Relaxed structures from a DFT study of an O vacancy holding one H in amorphous Ga-Zn oxide (Ga:Zn = 1:2)

They can include metastable forms and reference structures, such as a clean host or a free molecule. Learned potentials proposed many of the starting structures, and made any amorphous part.

A periodic cell (Ga24HO83Zn48, charge +1), relaxed in r2SCAN:
156
Lattice="12.5606 0 0 0 12.5606 0 0 0 12.5606" pbc="T T T"
O 4.505 5.931 0.202
Zn 7.965 7.293 0.237
Zn 1.345 4.109 0.324
Zn 3.897 10.013 0.368
Zn 5.257 0.185 0.49
O 2.026 10.723 0.47
O 11.969 3.726 0.704
Ga 6 4.91 0.697
O 9.52 8.145 0.969
Ga 8.109 11.656 0.992
O 0.209 0.403 1.127
O 3.603 1.014 1.149
Zn 2.892 6.552 1.323
Zn 0.977 9.306 1.32
Ga 11.33 11.788 1.368
O 6.867 0.384 1.469
O 3.795 8.247 1.6
O 11.627 9.968 1.583
Ga 3.662 2.788 1.693
O 6.915 6.237 1.655
Zn 2.222 12.261 1.689
O 5.533 3.527 1.813
O 7.287 10.203 1.764
Zn 12.55 2.157 1.857
Zn 5.686 7.817 1.94
O 9.624 12.204 1.87
Zn 11.091 4.787 1.97
O 1.698 3.115 2.065
O 4.235 10.883 2.152
Zn 10.326 7.454 2.474
O 2.128 5.959 2.949
Ga 5.867 10.585 2.88
O 9.439 4.593 3.041
Zn 8.135 9.169 3.147
Zn 3.107 9.356 3.102
H 11.548 2.177 3.185
O 11.637 6.271 3.158
O 1.18 8.895 3.158
Zn 6.887 0.854 3.318
Zn 7.897 5.86 3.327
Ga 2.129 4.25 3.512
Zn 11.943 9.775 3.496
O 3.749 3.398 3.556
O 6.049 8.832 3.604
O 11.746 11.773 3.612
O 2.24 12.315 3.629
Ga 5.56 3.706 3.697
O 8.847 7.517 3.777
Zn 0.84 7.103 3.901
Zn 9.77 12.013 3.886
Zn 9.495 2.936 3.991
O 5.978 11.835 4.244
O 8.799 1.205 4.252
O 6.456 5.135 4.432
O 8.676 10.536 4.425
O 6.096 2.152 4.472
Zn 3.912 11.833 4.538
Ga 0.717 12.142 4.592
Zn 12.292 2.567 4.669
Zn 10.532 5.53 4.689
O 1.108 3.847 4.912
O 3.565 9.885 4.883
O 11.243 8.977 5.024
O 10.805 3.652 5.292
Zn 5.095 8.784 5.379
Zn 9.412 8.426 5.519
O 0.495 1.087 5.647
O 4.484 6.982 5.669
Zn 7.27 11.019 5.661
O 1.04 6.963 5.805
O 0.943 10.789 5.896
Zn 8.054 1.367 5.977
Ga 5.922 5.962 6.038
Zn 5.08 1.767 6.126
Zn 0.857 5.099 6.237
O 10.007 6.598 6.167
O 4.013 0.009 6.394
Zn 2.374 9.691 6.4
Ga 11.914 9.994 6.378
Zn 2.818 6.965 6.627
O 5.83 10.097 6.74
O 11 11.583 6.707
Zn 2.224 1.281 6.76
O 3.523 2.636 6.845
O 7.179 7.051 6.888
O 8.752 9.48 7.026
O 8.143 12.279 7.031
O 8.641 4.283 7.065
O 6.75 2.017 7.154
Zn 10.568 3.802 7.247
O 5.498 4.59 7.233
Zn 11.865 0.685 7.27
Zn 11.47 7.022 7.461
Ga 8.684 6.102 7.553
Ga 9.437 11.101 7.556
Ga 4.836 11.428 7.633
O 12.15 5.097 7.732
O 2.425 5.219 7.732
O 3.043 8.575 7.699
O 11.899 8.883 7.836
Zn 7.102 8.956 7.849
Ga 7.069 3.74 7.93
O 10.649 2.021 7.982
Ga 3.849 4.025 7.973
O 1.024 0.86 8.243
O 9.959 6.688 8.748
Zn 7.4 0.877 8.77
O 6.064 12.048 8.925
Ga 0.991 5.245 8.993
O 7.417 5.41 9.062
O 3.58 11.395 9.08
O 10.143 10.883 9.268
Zn 1.739 11.946 9.31
Zn 6.261 6.836 9.468
Zn 2.968 7.938 9.458
Ga 11.555 9.652 9.474
O 7.245 2.828 9.551
Zn 0.809 2.116 9.709
O 1.216 6.931 9.719
O 6.64 8.698 9.656
Ga 10.113 2.033 9.759
O 4.048 3.679 9.753
O 0.56 10.523 9.925
O 8.928 0.676 10.05
O 4.427 6.616 10.104
O 0.874 3.944 10.267
Ga 4.849 12.027 10.307
O 9.742 3.725 10.412
Ga 10.119 6.818 10.541
Zn 5.61 2.83 10.599
Ga 8.065 4.495 10.605
O 10.684 8.597 10.707
O 11.667 1.859 10.765
Ga 9.583 11.711 10.829
O 1.696 0.676 10.885
O 4.893 1.104 11.187
Zn 3.544 4.935 11.16
Zn 11.514 3.932 11.295
O 3.31 8.762 11.293
Zn 1.584 9.792 11.329
Zn 6.748 9.781 11.266
O 11.538 5.929 11.358
O 8.627 6.171 11.397
Ga 0.575 6.822 11.46
Zn 12.52 0.314 11.667
Zn 3.065 1.624 11.737
O 6.623 4.146 11.745
Ga 4.647 7.528 11.726
O 8.202 11.009 11.815
O 5.215 11.054 11.838
O 11.042 11.615 11.975
O 1.888 5.866 12.323
O 0.4 8.439 12.271
O 3.204 3.408 12.484
O 6.196 8.242 12.453
Zn 10.932 9.063 12.543

A periodic cell (Ga24HO83Zn48, charge +1), relaxed in HSE06:
156
Lattice="12.5606 0 0 0 12.5606 0 0 0 12.5606" pbc="T T T"
O 4.514 5.928 0.192
Zn 7.968 7.277 0.238
Zn 1.345 4.12 0.362
Zn 3.892 10.019 0.354
Zn 5.271 0.205 0.469
O 2.021 10.726 0.466
O 11.969 3.735 0.707
Ga 5.999 4.903 0.697
O 9.538 8.099 0.962
Ga 8.103 11.657 0.994
O 0.186 0.398 1.134
O 3.611 1.016 1.148
Zn 2.902 6.549 1.31
Zn 0.959 9.327 1.31
Ga 11.314 11.778 1.342
O 6.866 0.382 1.47
O 3.799 8.242 1.58
O 11.613 9.968 1.586
Ga 3.658 2.784 1.695
O 6.906 6.233 1.65
Zn 2.24 12.257 1.698
Zn 12.528 2.155 1.846
O 5.528 3.528 1.814
O 7.287 10.209 1.769
Zn 5.689 7.825 1.925
O 9.623 12.206 1.858
Zn 11.076 4.801 1.961
O 1.688 3.09 2.078
O 4.228 10.875 2.144
Zn 10.305 7.472 2.515
O 2.108 5.929 2.905
Ga 5.859 10.597 2.868
O 9.431 4.594 3.029
O 1.186 8.893 3.139
Zn 3.112 9.355 3.086
H 11.526 2.206 3.193
O 11.626 6.273 3.161
Zn 8.104 9.188 3.188
Zn 6.883 0.855 3.324
Zn 7.887 5.854 3.32
O 3.745 3.413 3.539
Ga 2.12 4.238 3.506
Zn 11.984 9.801 3.508
O 6.036 8.846 3.591
O 11.748 11.782 3.628
O 2.237 12.305 3.638
Ga 5.554 3.704 3.693
O 8.82 7.523 3.788
Zn 0.85 7.093 3.868
Zn 9.769 12.024 3.87
Zn 9.523 2.927 3.96
O 8.791 1.215 4.248
O 5.968 11.834 4.236
O 6.454 5.122 4.434
O 8.664 10.565 4.426
O 6.072 2.152 4.464
Zn 3.908 11.822 4.552
Ga 0.717 12.148 4.6
Zn 12.306 2.577 4.7
Zn 10.53 5.521 4.688
O 1.106 3.871 4.913
O 3.559 9.874 4.875
O 11.23 8.993 5.014
O 10.798 3.646 5.291
Zn 5.094 8.789 5.373
Zn 9.418 8.411 5.532
O 0.507 1.087 5.655
O 4.516 6.98 5.666
Zn 7.264 11.033 5.666
O 1.103 6.978 5.763
O 0.925 10.773 5.88
Zn 8.077 1.365 5.987
Ga 5.936 5.949 6.041
Zn 5.087 1.777 6.136
Zn 0.885 5.136 6.235
O 10.002 6.587 6.172
O 4.015 0.01 6.4
Zn 2.349 9.655 6.37
Ga 11.896 9.995 6.376
Zn 2.857 6.959 6.629
O 5.824 10.105 6.741
O 11.004 11.581 6.739
Zn 2.245 1.266 6.781
O 3.53 2.636 6.868
O 7.18 7.036 6.903
O 8.749 9.488 7.02
O 8.152 12.28 7.037
O 6.764 2.024 7.148
O 8.644 4.281 7.081
Zn 10.573 3.805 7.245
O 5.505 4.589 7.242
Zn 11.876 0.685 7.28
Zn 11.444 7.023 7.485
Ga 8.679 6.093 7.562
Ga 9.435 11.097 7.565
Ga 4.831 11.43 7.638
O 12.164 5.12 7.716
O 2.438 5.222 7.736
O 3.041 8.575 7.692
O 11.884 8.887 7.834
Zn 7.1 8.962 7.843
Ga 7.073 3.738 7.939
O 10.672 2.034 7.996
Ga 3.857 4.027 7.983
O 1.033 0.852 8.249
Zn 7.398 0.878 8.77
O 9.946 6.677 8.757
O 6.054 12.057 8.921
Ga 0.995 5.251 8.981
O 7.415 5.397 9.074
O 3.581 11.407 9.081
O 10.127 10.864 9.277
Zn 1.734 11.945 9.329
Zn 6.271 6.838 9.473
Zn 2.981 7.93 9.45
Ga 11.551 9.652 9.475
O 7.24 2.819 9.55
Zn 0.803 2.113 9.711
O 1.225 6.926 9.72
O 6.66 8.698 9.652
Ga 10.116 2.034 9.764
O 4.054 3.691 9.761
O 0.561 10.508 9.926
O 8.942 0.672 10.036
O 4.438 6.627 10.108
O 0.865 3.948 10.237
Ga 4.847 12.031 10.302
O 9.735 3.714 10.426
Ga 10.119 6.814 10.546
Zn 5.614 2.837 10.604
Ga 8.068 4.49 10.613
O 10.696 8.586 10.704
O 11.664 1.865 10.769
Ga 9.578 11.71 10.828
O 1.691 0.688 10.892
O 4.889 1.105 11.179
Zn 3.532 4.937 11.168
Zn 11.515 3.933 11.293
O 11.543 5.929 11.347
O 3.313 8.762 11.288
Zn 1.577 9.771 11.334
Zn 6.748 9.783 11.262
O 8.63 6.165 11.393
Ga 0.579 6.812 11.451
Zn 12.514 0.337 11.682
Zn 3.07 1.627 11.742
Ga 4.646 7.53 11.727
O 6.641 4.132 11.761
O 8.2 11.021 11.818
O 5.214 11.061 11.826
O 11.037 11.628 11.965
O 1.89 5.859 12.312
O 0.402 8.418 12.277
O 6.199 8.237 12.444
O 3.193 3.408 12.501
Zn 10.938 9.02 12.55

A periodic cell (Ga24O84Zn48), relaxed in r2SCAN:
156
Lattice="12.5606 0 0 0 12.5606 0 0 0 12.5606" pbc="T T T"
Zn 10.902 9.044 0.014
O 4.503 5.923 0.205
Zn 1.37 4.135 0.321
Zn 7.955 7.276 0.252
Zn 3.907 10.014 0.366
Zn 5.251 0.187 0.486
O 2.039 10.701 0.467
O 12.04 3.787 0.572
Ga 5.992 4.899 0.708
O 9.495 8.135 1.039
Ga 8.097 11.677 0.974
O 0.248 0.323 1.061
O 3.596 1.007 1.134
Zn 2.89 6.524 1.347
Zn 0.971 9.295 1.308
Ga 11.329 11.78 1.358
O 6.865 0.407 1.452
Zn 0.004 2.115 1.61
O 3.79 8.23 1.589
O 11.628 9.963 1.577
Ga 3.641 2.779 1.702
O 6.894 6.234 1.66
O 7.277 10.213 1.729
Zn 2.213 12.253 1.672
O 5.512 3.524 1.825
O 9.62 12.187 1.851
Zn 5.674 7.797 1.955
O 1.714 3.103 2.064
O 4.252 10.868 2.15
Zn 11.185 4.478 2.184
Zn 10.311 7.236 2.445
Ga 5.883 10.558 2.885
O 11.402 2.631 3.009
O 2.135 5.921 2.967
Zn 8.224 9.149 3.006
O 9.359 4.626 3.127
O 1.173 8.864 3.141
Zn 3.096 9.345 3.088
O 11.651 6.17 3.208
Zn 6.909 0.849 3.315
Zn 7.855 5.848 3.357
Ga 2.117 4.206 3.54
Zn 11.931 9.753 3.486
O 3.743 3.349 3.581
O 6.055 8.816 3.596
O 11.747 11.769 3.586
O 2.242 12.299 3.612
Ga 5.545 3.688 3.712
O 8.835 7.513 3.751
Zn 9.637 2.837 3.893
Zn 0.802 7.064 3.882
Zn 9.768 12.011 3.873
O 8.772 1.159 4.241
O 5.995 11.824 4.229
O 6.385 5.151 4.441
O 8.695 10.488 4.371
O 6.1 2.138 4.483
Zn 3.921 11.832 4.516
Ga 0.711 12.152 4.568
Zn 12.293 2.629 4.728
Zn 10.419 5.482 4.725
O 3.564 9.886 4.862
O 1.207 3.819 5.021
O 11.253 8.992 5.038
O 10.79 3.674 5.403
Zn 5.098 8.787 5.364
Zn 9.393 8.476 5.453
O 0.493 1.088 5.63
Zn 7.302 11.004 5.626
O 4.448 7 5.663
O 1.017 6.997 5.796
Zn 8.029 1.413 5.945
O 0.944 10.804 5.887
Ga 5.874 5.972 6.047
Zn 5.078 1.761 6.136
Zn 0.773 5.143 6.218
O 9.95 6.65 6.16
O 4.025 0.008 6.367
Zn 2.375 9.698 6.376
Ga 11.917 10.015 6.384
Zn 2.786 6.972 6.624
Zn 2.187 1.335 6.721
O 5.832 10.105 6.718
O 10.996 11.603 6.694
O 3.536 2.619 6.891
O 7.116 7.069 6.913
O 8.731 9.518 6.991
O 8.134 12.302 7
O 8.61 4.324 7.094
O 6.749 2.045 7.16
Zn 11.853 0.711 7.255
Zn 10.53 3.817 7.303
O 5.473 4.609 7.253
Zn 11.415 7.071 7.443
Ga 8.649 6.145 7.539
Ga 9.427 11.13 7.537
Ga 4.845 11.438 7.609
O 2.417 5.241 7.729
O 12.113 5.17 7.749
O 3.039 8.593 7.686
Zn 7.096 8.982 7.838
Ga 7.048 3.769 7.949
O 11.895 8.918 7.856
O 10.633 2.02 7.999
Ga 3.825 4.04 7.984
O 1.016 0.871 8.224
O 9.893 6.786 8.733
Zn 7.401 0.897 8.752
O 6.064 12.063 8.908
Ga 0.977 5.287 8.976
O 7.396 5.427 9.091
O 3.588 11.396 9.06
O 10.128 10.912 9.251
Zn 1.754 11.963 9.273
Zn 2.994 7.954 9.445
Zn 6.255 6.866 9.465
Ga 11.538 9.687 9.492
O 7.24 2.842 9.558
O 6.637 8.726 9.646
Zn 0.8 2.122 9.7
O 1.251 6.964 9.707
Ga 10.116 2.023 9.777
O 4.048 3.694 9.762
O 0.54 10.577 9.95
O 8.902 0.689 10.062
O 4.429 6.633 10.11
O 0.866 3.956 10.216
Ga 4.85 12.037 10.291
O 9.747 3.731 10.396
Ga 10.1 6.866 10.52
Zn 5.61 2.844 10.609
Ga 8.071 4.507 10.613
O 10.636 8.652 10.727
O 11.673 1.813 10.752
Ga 9.562 11.715 10.821
O 1.713 0.676 10.858
O 4.893 1.11 11.175
Zn 3.533 4.949 11.156
O 11.557 5.977 11.228
Zn 11.52 3.98 11.258
O 3.316 8.778 11.285
Zn 1.587 9.797 11.318
Zn 6.734 9.782 11.268
O 8.642 6.182 11.407
Ga 0.59 6.84 11.437
Zn 12.53 0.233 11.595
Zn 3.063 1.635 11.726
Ga 4.632 7.527 11.743
O 6.641 4.14 11.764
O 8.182 11.015 11.802
O 5.21 11.064 11.824
O 11.017 11.599 11.961
O 1.913 5.896 12.3
O 0.384 8.45 12.251
O 6.192 8.239 12.448
O 3.215 3.411 12.478

A periodic cell (Ga24HO83Zn48, net moment 1 μB), relaxed in r2SCAN:
156
Lattice="12.5606 0 0 0 12.5606 0 0 0 12.5606" pbc="T T T"
O 3.147 3.399 0.013
Zn 7.947 7.317 0.243
O 4.492 5.888 0.255
Zn 3.877 10.064 0.346
Zn 5.285 0.211 0.478
Zn 1.34 4.121 0.499
O 2.012 10.777 0.457
O 11.988 3.814 0.696
Ga 6.002 4.88 0.719
O 9.5 8.22 0.932
Ga 8.106 11.584 0.988
O 3.61 0.982 1.148
O 0.183 0.452 1.165
Zn 1.022 9.304 1.286
O 6.906 0.362 1.442
Zn 2.895 6.453 1.444
Ga 11.343 11.784 1.397
O 3.78 8.168 1.606
O 11.68 9.961 1.577
Ga 3.635 2.736 1.744
O 6.934 6.207 1.66
Zn 2.149 12.317 1.703
O 5.535 3.491 1.83
O 7.262 10.142 1.751
H 10.47 2.017 1.862
Zn 12.28 2.192 1.947
O 9.61 12.028 1.918
Zn 11.128 4.826 2.011
Zn 5.674 7.759 1.961
O 1.623 3.015 2.196
O 4.22 10.816 2.153
Zn 10.322 7.499 2.408
Ga 5.85 10.517 2.873
O 2.084 5.782 3.026
O 9.478 4.514 3.102
O 11.604 6.337 3.137
O 1.212 8.823 3.118
Zn 8.103 9.092 3.128
Zn 3.123 9.32 3.103
Zn 9.785 2.573 3.248
Zn 6.939 0.8 3.305
Zn 7.908 5.771 3.328
Zn 12.013 9.75 3.487
O 3.784 3.28 3.595
O 6.035 8.775 3.617
O 11.768 11.747 3.608
Ga 5.598 3.631 3.717
Ga 2.138 4.087 3.673
O 8.859 7.449 3.74
O 2.252 12.32 3.651
Zn 0.82 7.049 3.876
Zn 9.779 11.907 3.934
O 8.878 1.156 4.197
O 6.042 11.782 4.191
O 6.433 5.106 4.433
O 6.173 2.095 4.499
O 8.698 10.394 4.466
Zn 12.234 2.658 4.567
Zn 3.926 11.818 4.559
Ga 0.72 12.174 4.607
Zn 10.371 5.582 4.669
O 3.573 9.866 4.884
O 11.29 9.003 5.029
O 1.374 3.579 5.23
Zn 5.078 8.739 5.418
O 11.249 4.04 5.468
Zn 9.424 8.518 5.483
O 0.326 1.129 5.585
Zn 7.262 11.011 5.647
O 4.432 6.938 5.651
O 0.973 6.828 5.768
Zn 8.072 1.455 5.875
O 0.971 10.823 5.915
Ga 5.888 5.949 6.035
Zn 0.43 5.026 6.094
Zn 5.121 1.713 6.194
O 9.968 6.697 6.173
O 4.283 12.507 6.335
Zn 2.395 9.7 6.419
Ga 11.935 10.03 6.384
Zn 1.898 1.928 6.55
Zn 2.736 6.853 6.606
O 10.995 11.608 6.689
O 5.871 10.034 6.752
O 7.137 7.063 6.866
O 3.594 2.575 6.991
O 8.152 12.307 6.954
O 6.832 2.059 7.149
O 8.668 4.348 7.069
O 8.798 9.483 7.09
Zn 11.817 0.728 7.276
Zn 10.569 3.857 7.303
O 5.516 4.593 7.262
Ga 8.666 6.173 7.54
Zn 11.431 7.077 7.489
Ga 9.43 11.136 7.55
Ga 4.932 11.414 7.639
O 3.009 8.5 7.661
O 2.492 5.227 7.8
O 11.935 8.927 7.846
Ga 7.108 3.776 7.939
O 12.12 5.199 7.86
Zn 7.138 8.93 7.865
O 10.585 2.056 7.989
Ga 3.884 4.035 8.044
O 1.006 1.053 8.162
Zn 7.445 0.9 8.728
O 9.903 6.787 8.758
Ga 1.04 5.3 8.98
O 6.136 12.037 8.955
O 7.413 5.444 9.078
O 3.611 11.443 9.051
Zn 1.778 12.106 9.186
O 10.179 10.974 9.257
Zn 6.234 6.837 9.538
Zn 3.007 7.945 9.454
Ga 11.591 9.738 9.464
O 7.28 2.858 9.556
Zn 0.804 2.198 9.709
O 6.639 8.695 9.667
Ga 10.106 2.073 9.787
O 4.074 3.696 9.835
O 1.275 6.964 9.761
O 0.597 10.648 9.867
O 8.922 0.712 10.082
O 4.409 6.628 10.179
O 0.899 4.013 10.281
Ga 4.872 12.058 10.295
O 9.767 3.779 10.419
Ga 10.124 6.897 10.543
Zn 5.658 2.85 10.614
Ga 8.091 4.543 10.615
O 10.694 8.683 10.685
O 1.695 0.729 10.849
O 11.672 1.902 10.771
Ga 9.587 11.737 10.838
O 4.902 1.13 11.191
Zn 3.474 4.928 11.219
Zn 11.557 4.009 11.288
O 3.316 8.815 11.308
Zn 6.725 9.771 11.269
Zn 1.59 9.875 11.277
O 11.541 6.01 11.357
O 8.641 6.221 11.403
Ga 0.606 6.847 11.479
Zn 12.529 0.368 11.686
Zn 3.067 1.649 11.733
O 6.672 4.147 11.773
Ga 4.578 7.524 11.817
O 8.213 10.982 11.8
O 5.228 11.08 11.83
O 11.047 11.651 11.991
O 0.425 8.5 12.217
O 1.872 5.874 12.402
O 6.166 8.23 12.474
Zn 10.95 9.122 12.523

A periodic cell (Ga24HO83Zn48, net moment 1 μB), relaxed in HSE06:
156
Lattice="12.5606 0 0 0 12.5606 0 0 0 12.5606" pbc="T T T"
O 3.145 3.399 0.024
O 4.502 5.887 0.248
Zn 7.951 7.304 0.241
Zn 3.874 10.069 0.331
Zn 5.293 0.223 0.459
Zn 1.345 4.131 0.527
O 2.01 10.773 0.456
O 11.992 3.82 0.7
Ga 6.003 4.876 0.72
O 9.513 8.184 0.925
Ga 8.099 11.586 0.988
O 3.616 0.984 1.147
O 0.169 0.436 1.162
Zn 1.007 9.315 1.278
O 6.902 0.361 1.442
Zn 2.905 6.451 1.436
Ga 11.331 11.769 1.367
O 3.784 8.163 1.592
O 11.67 9.957 1.581
Ga 3.633 2.733 1.744
O 6.927 6.206 1.656
Zn 2.163 12.311 1.709
H 10.44 2.047 1.843
O 5.535 3.495 1.833
O 7.261 10.148 1.756
Zn 12.282 2.183 1.915
Zn 5.675 7.767 1.946
O 9.611 12.024 1.903
Zn 11.11 4.813 2.016
O 4.217 10.807 2.144
O 1.627 3.003 2.203
Zn 10.3 7.503 2.439
Ga 5.843 10.522 2.864
O 2.08 5.758 2.999
O 9.456 4.525 3.103
O 11.596 6.329 3.13
O 1.218 8.817 3.103
Zn 3.126 9.319 3.091
Zn 9.71 2.583 3.218
Zn 8.08 9.111 3.16
Zn 6.921 0.795 3.309
Zn 7.889 5.781 3.33
Zn 12.052 9.774 3.498
O 3.786 3.287 3.582
O 6.025 8.784 3.607
O 11.771 11.751 3.621
Ga 5.594 3.631 3.715
Ga 2.139 4.078 3.671
O 2.248 12.311 3.657
Zn 0.825 7.033 3.847
O 8.84 7.46 3.75
Zn 9.781 11.915 3.915
O 8.858 1.157 4.189
O 6.033 11.776 4.185
O 6.425 5.1 4.439
O 6.159 2.099 4.495
O 8.695 10.414 4.469
Zn 12.251 2.665 4.589
Zn 3.923 11.81 4.571
Ga 0.719 12.179 4.615
Zn 10.38 5.58 4.67
O 3.57 9.858 4.878
O 11.285 9.022 5.024
O 1.389 3.586 5.234
Zn 5.074 8.741 5.414
O 11.26 4.047 5.471
Zn 9.434 8.518 5.49
O 0.337 1.129 5.592
O 1.006 6.818 5.732
O 4.449 6.936 5.656
Zn 7.261 11.016 5.651
Zn 8.079 1.448 5.881
O 0.961 10.814 5.906
Ga 5.892 5.94 6.043
Zn 0.438 5.036 6.091
Zn 5.126 1.722 6.203
O 9.962 6.695 6.175
O 4.292 12.511 6.337
Zn 2.384 9.683 6.401
Ga 11.926 10.036 6.386
Zn 1.908 1.929 6.568
Zn 2.748 6.842 6.603
O 11.004 11.61 6.721
O 5.865 10.042 6.754
O 7.134 7.051 6.882
O 3.602 2.581 7.007
O 8.16 12.308 6.957
O 6.842 2.066 7.148
O 8.672 4.35 7.08
O 8.792 9.495 7.082
Zn 11.826 0.736 7.284
Zn 10.576 3.865 7.301
O 5.523 4.592 7.272
Ga 8.664 6.169 7.542
Zn 11.413 7.083 7.503
Ga 9.431 11.136 7.555
Ga 4.933 11.423 7.639
O 2.996 8.493 7.655
O 2.502 5.226 7.811
O 11.923 8.934 7.846
Ga 7.115 3.776 7.947
O 12.132 5.219 7.853
Zn 7.136 8.936 7.858
O 10.604 2.072 8.002
Ga 3.893 4.038 8.055
O 1.014 1.055 8.168
Zn 7.445 0.904 8.73
O 9.893 6.779 8.762
Ga 1.044 5.304 8.976
O 3.616 11.456 9.047
O 6.131 12.046 8.951
O 7.414 5.432 9.089
Zn 1.777 12.107 9.2
O 10.162 10.957 9.264
Zn 3.019 7.929 9.445
Zn 6.247 6.84 9.541
Ga 11.587 9.742 9.465
O 7.279 2.853 9.556
Zn 0.798 2.194 9.717
O 6.659 8.695 9.663
Ga 10.11 2.075 9.793
O 4.084 3.705 9.843
O 1.285 6.957 9.768
O 0.596 10.639 9.87
O 8.936 0.709 10.071
O 4.423 6.636 10.183
O 0.891 4.016 10.264
Ga 4.872 12.064 10.288
O 9.762 3.767 10.439
Ga 10.125 6.895 10.542
Zn 5.665 2.856 10.621
Ga 8.095 4.54 10.621
O 10.705 8.674 10.681
O 11.67 1.902 10.775
Ga 9.581 11.736 10.837
O 1.695 0.737 10.856
O 4.902 1.13 11.184
Zn 3.474 4.928 11.228
Zn 11.557 4.011 11.291
O 11.543 6.011 11.347
O 3.319 8.812 11.304
Zn 6.725 9.773 11.263
Zn 1.584 9.855 11.281
O 8.644 6.218 11.396
Ga 0.609 6.835 11.476
Zn 12.526 0.376 11.69
Zn 3.075 1.652 11.737
O 6.689 4.137 11.788
Ga 4.579 7.526 11.817
O 8.208 10.996 11.802
O 5.224 11.086 11.816
O 11.042 11.656 11.979
O 0.424 8.482 12.221
O 1.874 5.87 12.4
O 6.168 8.227 12.465
Zn 10.955 9.082 12.529

A periodic cell (Ga24HO83Zn48, charge -1), relaxed in r2SCAN:
156
Lattice="12.5606 0 0 0 12.5606 0 0 0 12.5606" pbc="T T T"
Zn 10.964 9.057 0.01
O 4.501 5.886 0.276
Zn 7.967 7.304 0.267
Zn 3.881 10.082 0.348
Zn 1.362 4.084 0.416
Zn 5.282 0.207 0.472
O 2.017 10.785 0.468
O 12.032 3.75 0.695
Ga 6.014 4.879 0.727
O 9.532 8.16 1.003
Ga 8.123 11.6 0.988
O 3.616 0.984 1.137
O 0.189 0.487 1.175
Zn 1.039 9.301 1.296
H 9.317 2.4 1.367
Ga 11.362 11.798 1.388
O 6.885 0.329 1.452
Zn 2.902 6.427 1.473
O 3.792 8.162 1.58
O 11.704 9.977 1.564
Ga 3.659 2.747 1.736
O 6.94 6.206 1.669
O 7.284 10.139 1.735
Zn 2.151 12.332 1.71
O 5.531 3.5 1.84
O 9.631 12.026 1.919
Zn 5.687 7.755 1.971
Zn 12.41 2.21 2.069
O 1.751 3.072 2.15
Zn 11.177 4.542 2.218
O 4.235 10.804 2.163
Zn 10.34 7.306 2.433
Zn 9.571 2.475 2.905
Ga 5.878 10.512 2.868
O 2.188 5.809 3.112
O 1.219 8.791 3.121
Zn 8.18 9.097 3.068
Zn 3.13 9.302 3.098
O 9.437 4.542 3.226
O 11.657 6.216 3.176
Zn 6.981 0.791 3.309
Zn 7.908 5.776 3.35
Zn 12.011 9.73 3.476
O 3.82 3.233 3.644
O 6.044 8.774 3.613
O 11.783 11.721 3.609
Ga 5.616 3.626 3.733
Ga 2.19 4.085 3.686
O 8.864 7.464 3.748
O 2.25 12.332 3.658
Zn 0.813 7.011 3.899
Zn 9.804 11.915 3.944
O 8.88 1.125 4.185
O 6.054 11.775 4.188
Zn 12.083 2.672 4.431
O 6.409 5.127 4.437
O 8.718 10.39 4.447
O 6.217 2.095 4.508
Zn 3.933 11.815 4.545
Ga 0.708 12.206 4.616
Zn 10.33 5.487 4.744
O 3.57 9.863 4.88
O 11.312 9.004 5.04
O 1.344 3.57 5.189
Zn 5.087 8.746 5.405
Zn 9.438 8.512 5.467
O 0.262 1.169 5.552
O 11.283 4.013 5.563
Zn 7.287 11.003 5.635
O 4.428 6.957 5.684
O 0.952 6.818 5.804
Zn 8.078 1.473 5.853
O 0.982 10.853 5.933
Ga 5.883 5.957 6.044
Zn 0.418 4.998 6.102
Zn 5.12 1.722 6.182
O 9.973 6.699 6.184
O 4.308 12.506 6.317
Zn 2.404 9.718 6.424
Ga 11.95 10.04 6.39
Zn 1.844 1.999 6.483
Zn 2.72 6.862 6.619
O 5.879 10.034 6.746
O 11.002 11.611 6.7
O 7.139 7.065 6.871
O 3.575 2.572 6.964
O 8.16 12.31 6.951
O 6.838 2.062 7.147
O 8.675 4.36 7.091
O 8.796 9.491 7.072
Zn 11.807 0.762 7.25
O 5.522 4.585 7.254
Zn 10.576 3.852 7.357
Ga 8.672 6.186 7.548
Zn 11.456 7.073 7.478
Ga 9.435 11.136 7.551
Ga 4.944 11.419 7.626
O 2.995 8.512 7.675
O 2.502 5.229 7.809
Ga 7.113 3.778 7.943
O 12.133 5.205 7.903
Zn 7.144 8.928 7.858
O 11.934 8.932 7.854
O 10.548 2.039 8.002
Ga 3.885 4.022 8.024
O 1.004 1.082 8.139
Zn 7.462 0.893 8.708
O 9.907 6.815 8.76
O 6.145 12.033 8.947
Ga 1.059 5.302 9.005
O 3.612 11.461 9.036
O 7.406 5.453 9.089
Zn 1.769 12.126 9.168
O 10.173 10.961 9.264
Zn 3.02 7.958 9.468
Ga 11.594 9.737 9.477
O 7.296 2.858 9.557
Zn 6.242 6.85 9.576
Zn 0.81 2.22 9.688
O 6.653 8.707 9.665
Ga 10.091 2.077 9.8
O 4.107 3.695 9.809
O 1.3 6.968 9.781
O 0.607 10.646 9.859
O 8.916 0.707 10.092
O 4.415 6.641 10.214
O 0.953 4.016 10.312
Ga 4.879 12.053 10.284
O 9.768 3.792 10.419
Ga 10.14 6.896 10.542
Zn 5.672 2.843 10.61
Ga 8.094 4.551 10.622
O 11.677 1.93 10.748
O 10.703 8.686 10.716
O 1.696 0.741 10.837
Ga 9.602 11.741 10.846
O 4.917 1.122 11.181
Zn 3.518 4.928 11.204
Zn 11.531 3.996 11.349
O 11.559 6.001 11.335
O 3.32 8.834 11.314
Zn 6.74 9.767 11.279
Zn 1.584 9.887 11.286
O 8.646 6.235 11.4
Ga 0.623 6.836 11.496
Zn 12.531 0.437 11.706
Zn 3.079 1.651 11.713
O 6.666 4.16 11.767
O 8.232 10.976 11.806
O 5.235 11.076 11.82
Ga 4.562 7.535 11.864
O 11.065 11.701 11.988
O 0.439 8.493 12.229
O 1.888 5.878 12.425
O 3.207 3.398 12.525
O 6.183 8.223 12.475
